Relaxed surfaces of CaSnO3 (Pnma)

Miller indices refer to the conventional cell with roughly a = 5.7 Å, b = 7.9 Å, c = 5.5 Å. A slab's termination, or an adsorbate's site, needn't be the most stable one. Unless it was free, the lattice is the bulk crystal's, which may come from another functional.

A (010) slab (8 Ca, 24 O and 8 Sn atoms), relaxed in r2SCAN with the first 14 atoms held:
40
Lattice="5.5128 0 0 0 5.6835 0 0 0 29.2662" pbc="T T F"
Sn 0 0 11.887
Sn 2.756 2.842 11.887
O 1.092 1.697 12.316
O 1.665 4.538 12.316
Ca 2.677 0.303 13.861
O 3.328 2.623 13.861
Ca 0.079 3.145 13.861
O 4.941 5.464 13.861
O 1.092 1.697 15.405
O 1.665 4.538 15.405
Sn 0 0 15.835
Sn 2.756 2.842 15.835
O 3.848 1.145 16.264
O 4.421 3.987 16.264
O 1.028 1.723 7.552
O 1.728 4.565 7.552
Sn 2.661 2.812 7.969
Sn 0.095 5.654 7.969
O 3.936 1.235 8.292
O 4.333 4.077 8.292
Ca 5.403 2.552 9.831
Ca 2.867 5.394 9.831
O 0.577 0.21 9.923
O 2.179 3.051 9.923
O 3.855 1.153 11.423
O 4.415 3.994 11.423
O 0.567 0.222 17.809
Ca 5.438 2.533 17.799
O 2.19 3.064 17.809
Ca 2.831 5.375 17.799
O 3.808 1.107 19.369
O 4.461 3.949 19.369
Sn 0.018 0.014 19.795
Sn 2.739 2.855 19.795
O 1.042 1.749 20.19
O 1.715 4.59 20.19
Ca 2.886 0.361 21.556
Ca 5.384 3.203 21.556
O 3.239 2.607 21.747
O 5.03 5.449 21.747

A (001) slab (8 Ca, 24 O and 8 Sn atoms), relaxed in r2SCAN:
40
Lattice="5.6835 0 0 0 7.8954 0 0 0 25.4728" pbc="T T F"
O 3.822 4.025 7.711
O 3.822 7.818 7.711
O 0.307 1.974 7.939
Ca 2.705 1.974 8.192
Ca 2.737 5.922 8.443
Sn 5.521 0.082 8.661
Sn 5.521 3.866 8.661
O 0.34 5.922 8.744
O 1.663 0.354 9.637
O 1.663 3.594 9.637
O 4.647 0.354 10.451
O 4.647 3.593 10.451
O 3.108 5.922 10.731
Sn 2.835 3.957 11.327
Sn 2.835 7.886 11.327
Ca 0.326 1.974 11.362
Ca 5.415 5.922 11.411
O 2.616 1.974 11.879
O 1.156 4.391 12.442
O 1.156 7.452 12.442
O 3.997 4.391 13.031
O 3.997 7.452 13.031
O 5.458 1.974 13.594
Ca 3.168 1.974 14.111
Sn 5.677 3.957 14.146
Ca 2.573 5.922 14.062
Sn 5.677 7.886 14.146
O 0.266 5.922 14.742
O 1.805 0.354 15.022
O 1.805 3.593 15.022
O 4.505 0.354 15.836
O 4.505 3.594 15.836
O 3.182 5.922 16.729
Sn 2.68 0.082 16.812
Sn 2.68 3.866 16.812
Ca 5.579 5.922 17.03
Ca 5.547 1.974 17.28
O 3.149 1.974 17.534
O 0.98 4.025 17.762
O 0.98 7.818 17.762

A (121) slab (16 Ca, 48 O and 16 Sn atoms), relaxed in r2SCAN:
80
Lattice="7.9179 0 0 -0.2414 11.1791 0 0 0 25.8348" pbc="T T F"
O 3.808 1.747 7.743
O 7.645 9.39 7.665
O 7.722 3.707 7.794
O 4.047 7.429 7.787
O 1.97 5.475 8.112
Ca 1.895 8.274 8.311
Ca 1.977 2.963 8.373
Ca 5.773 2.85 8.538
Ca 5.992 8.214 8.724
Sn 4.084 0.147 8.83
O 6.158 0.54 8.77
Sn 0.048 5.368 8.802
O 1.98 10.54 8.761
Sn -0.084 10.97 8.785
Sn 3.854 5.8 8.859
O 5.91 5.59 9.097
O 0.188 7.271 9.585
O 3.694 3.919 9.709
O 0.742 1.516 9.81
O 4.446 9.616 9.82
O 3.269 6.821 10.46
O 3.869 1.007 10.645
O 0.441 4.494 10.551
O 7.543 10.058 10.561
O 6.08 2.76 10.896
Ca 5.974 0.129 11.343
O 5.921 7.769 11.425
Ca 1.899 0.08 11.455
Sn 0.132 2.723 11.491
Sn 4.109 2.829 11.505
Sn 0.001 8.304 11.482
Sn 3.95 8.426 11.469
Ca 6.295 5.459 11.627
O 1.966 8.958 11.639
Ca 2.172 5.367 11.817
O 2.114 2.788 12.049
O 4.344 4.601 12.497
O 7.729 1.018 12.58
O 0.39 6.635 12.575
O 4.502 9.969 12.734
O 7.496 3.958 13.1
O 4.51 1.73 13.255
O 3.69 7.292 13.26
O 7.654 9.326 13.338
O 1.965 11.14 13.785
Ca 1.908 8.56 14.017
O 2.114 4.969 14.196
Ca 5.703 8.468 14.208
Sn 4.189 0.025 14.344
Sn -0.029 11.099 14.33
Ca 2.422 2.668 14.38
Sn 0.13 5.501 14.365
Sn 4.078 5.623 14.353
O 6.077 6.158 14.41
Ca 6.265 2.619 14.492
O 5.917 11.168 14.939
O 0.452 1.741 15.19
O 4.455 3.869 15.273
O 3.639 9.433 15.284
O 0.811 7.106 15.375
O 3.579 1.233 16.025
O 7.551 4.312 16.015
O 0.385 10.008 16.125
O 3.892 6.657 16.25
O 6.087 8.337 16.738
Sn 0.237 2.601 17.005
Sn 4.163 2.958 17.05
Sn 0.226 8.127 16.976
Sn 4.031 8.559 17.033
O 6.081 2.208 17.065
O 2.1 3.387 17.074
Ca 6.005 5.714 17.11
Ca 6.225 11.078 17.297
Ca 2.185 5.654 17.523
Ca 2.102 10.964 17.462
O 2.11 8.453 17.723
O 0.032 6.498 18.048
O 4.275 10.22 18.04
O 0.513 1.001 18.092
O 4.352 4.537 18.17

A (100) slab (8 Ca, 24 O and 8 Sn atoms), relaxed in r2SCAN:
40
Lattice="5.5128 0 0 0 7.8954 0 0 0 25.8353" pbc="T T F"
O 1.025 4.082 7.698
O 1.025 7.761 7.698
Ca 0.175 1.974 8.318
O 3.343 5.922 8.361
Ca 0.053 5.922 8.673
O 2.44 1.974 8.804
Sn 2.66 4.04 8.76
Sn 2.66 7.803 8.76
O 4.436 0.375 9.681
O 4.436 3.573 9.681
O 1.726 4.348 10.516
O 1.726 7.495 10.516
Ca 2.817 1.974 11.186
O 4.897 5.922 11.242
Sn 5.467 3.979 11.459
Sn 5.467 7.864 11.459
O 0.498 1.974 11.592
Ca 2.663 5.922 11.925
O 3.807 0.404 12.613
O 3.807 3.544 12.613
O 1.05 4.351 13.222
O 1.05 7.492 13.222
Ca 5.419 1.974 13.91
O 3.254 5.922 14.243
Sn 2.711 0.031 14.376
Sn 2.711 3.916 14.376
O 2.14 1.974 14.594
Ca 0.06 5.922 14.65
O 4.483 0.4 15.319
O 4.483 3.547 15.319
O 1.679 4.322 16.155
O 1.679 7.521 16.155
O 5.196 5.922 17.031
Sn 5.416 0.092 17.076
Sn 5.416 3.856 17.076
Ca 2.809 1.974 17.162
O 0.586 1.974 17.474
Ca 2.931 5.922 17.517
O 3.782 0.135 18.137
O 3.782 3.813 18.137

A (101) slab (12 Ca, 36 O and 12 Sn atoms), relaxed in r2SCAN with the first 20 atoms held:
60
Lattice="7.8954 0 0 0 7.9179 0 0 0 25.7437" pbc="T T F"
Ca 5.922 5.799 11.467
Ca 5.922 1.951 11.581
O 4.377 4.055 11.749
O 7.466 4.055 11.749
O 0.429 7.219 11.722
O 3.519 7.219 11.722
Ca 1.974 1.405 11.89
Ca 1.974 5.474 12.003
O 1.974 3.356 13.151
O 4.377 1.616 13.316
O 7.466 1.616 13.316
O 5.922 7.001 13.456
Sn 0 3.597 13.714
Sn 3.948 3.597 13.714
Sn 0 7.556 13.714
Sn 3.948 7.556 13.714
O 1.974 0.193 13.972
O 0.429 5.578 14.111
O 3.519 5.578 14.111
O 5.922 3.838 14.277
Ca 5.922 1.812 7.741
O 4.399 0.145 7.776
O 7.445 0.145 7.776
O 0.409 3.45 7.783
O 3.538 3.45 7.783
Ca 5.922 6.343 7.813
Ca 1.974 5.255 8.027
Ca 1.974 1.726 8.085
O 1.974 7.389 9.103
O 4.378 5.695 9.362
O 7.466 5.695 9.362
O 5.922 3.142 9.539
Sn 0.03 7.682 9.734
Sn 3.918 7.682 9.734
Sn 3.952 3.707 9.752
Sn 7.891 3.707 9.752
O 1.974 4.278 10.063
O 0.464 1.731 10.151
O 3.484 1.731 10.151
O 5.922 0.004 10.285
Ca 5.922 1.756 15.45
Ca 5.922 5.745 15.598
O 0.401 3.112 15.66
O 3.547 3.112 15.66
O 4.392 7.883 15.699
O 7.451 7.883 15.699
Ca 1.974 5.341 15.942
Ca 1.974 1.397 16.028
O 4.18 5.482 17.268
O 7.663 5.482 17.268
O 1.974 7.253 17.319
O 5.922 3.162 17.431
Sn 0.023 3.459 17.619
Sn 3.925 3.459 17.619
Sn 4.035 7.512 17.655
Sn 7.808 7.512 17.655
O 1.974 3.96 17.94
O 0.408 1.517 18
O 3.539 1.517 18
O 5.922 7.602 18.303

A (140) slab (24 Ca, 72 O and 24 Sn atoms), relaxed in r2SCAN:
120
Lattice="5.5128 0 0 0 24.066 0 0 0 25.5778" pbc="T T F"
O 4.974 2.562 7.294
O 0.821 14.721 7.339
O 1.277 5.801 7.518
O 3.645 17.099 7.592
O 5.056 10.444 7.73
O 0.479 22.386 7.683
Sn 0.101 4.267 7.826
Ca 2.641 21.934 7.829
Ca 2.857 10.526 7.996
Sn 5.378 16.267 7.967
Ca 0.081 0.538 8.35
O 4.168 20.098 8.29
O 3.907 5.092 8.484
O 2.285 0.91 8.638
O 3.162 12.749 8.602
Ca 5.458 12.774 8.621
Sn 2.689 6.711 8.665
O 1.802 8.536 8.685
O 1.152 17.538 8.724
Sn 2.87 18.65 8.741
Ca 2.59 14.99 8.869
Ca 2.977 2.982 9.338
O 4.366 7.705 9.332
O 1.652 20.203 9.339
Sn 0.019 9.426 9.375
Sn 5.472 21.455 9.379
O 3.847 22.686 9.516
O 4.754 15.262 9.574
O 0.776 3.806 9.665
O 1.145 11.145 9.797
O 4.518 1.38 10.316
O 3.865 10.433 10.292
Sn 2.773 0.125 10.414
O 1.153 22.869 10.411
Ca 5.383 5.927 10.529
Sn 2.739 12.179 10.541
O 3.461 17.942 10.478
O 2.131 6.339 10.552
O 1.55 13.886 10.551
Ca 0.175 18.42 10.736
Ca 2.829 8.578 11.229
O 4.976 20.582 11.196
O 3.898 4.054 11.325
O 4.383 13.087 11.346
O 1.73 1.611 11.415
Sn 0.056 2.794 11.374
O 0.527 8.917 11.38
Ca 2.693 21.142 11.435
Sn 5.49 14.815 11.454
O 1.035 16.56 11.738
Ca 5.444 11.177 12.148
O 3.365 23.361 12.201
Sn 2.73 5.436 12.341
O 4.3 6.747 12.324
Ca 0.112 23.787 12.276
O 1.087 4.232 12.41
O 3.907 15.744 12.392
Sn 2.784 17.419 12.353
O 1.692 19.216 12.436
O 2.167 11.706 12.461
O 4.924 1.904 13.116
O 4.448 18.461 13.142
Sn 5.487 8.175 13.237
O 3.843 9.379 13.168
Sn 0.028 20.257 13.225
O 1.151 21.933 13.185
O 1.543 6.863 13.253
Ca 2.869 13.89 13.302
Ca 2.688 2.434 13.43
O 0.609 14.316 13.377
O 3.791 21.116 13.84
Ca 5.449 16.534 14.142
Sn 2.733 22.861 14.124
O 1.626 0.524 14.232
O 3.283 4.694 14.198
Sn 2.812 10.817 14.204
O 4.486 11.999 14.162
Ca 0.073 5.032 14.349
O 1.142 9.557 14.253
O 2.22 17.095 14.382
Ca 2.931 19.257 14.842
Sn 5.496 1.431 15.037
O 4.888 7.271 15.026
Ca 2.627 7.684 15.049
O 4.307 23.791 15.027
O 0.705 19.735 15.1
Sn 0.016 13.485 15.163
O 3.909 14.808 15.166
O 1.109 3.178 15.286
O 1.762 12.231 15.261
O 3.901 2.465 15.781
O 3.532 9.805 15.913
O 1.997 22.415 16.004
O 1.091 14.991 16.061
Sn 2.775 4.185 16.203
O 1.609 5.905 16.245
Ca 0.221 10.629 16.24
Sn 2.716 16.222 16.199
O 4.408 17.474 16.238
Ca 5.346 22.686 16.709
Sn 0.114 19.026 16.837
O 4.558 5.074 16.892
Sn 5.445 6.899 16.913
O 5.041 12.701 16.94
O 3.909 20.138 16.854
Ca 2.701 0.837 16.957
O 0.405 0.862 16.975
O 1.15 8.518 17.094
Ca 2.838 13.072 17.228
O 1.412 17.579 17.288
Ca 0.101 3.085 17.582
Sn 2.622 21.41 17.611
Ca 5.398 15.743 17.748
O 2.299 3.167 17.848
Sn 2.857 9.343 17.751
O 3.236 15.291 17.895
O 0.888 20.578 17.985
O 4.034 7.81 18.06
O 3.577 22.956 18.239
O 2.218 11.049 18.284
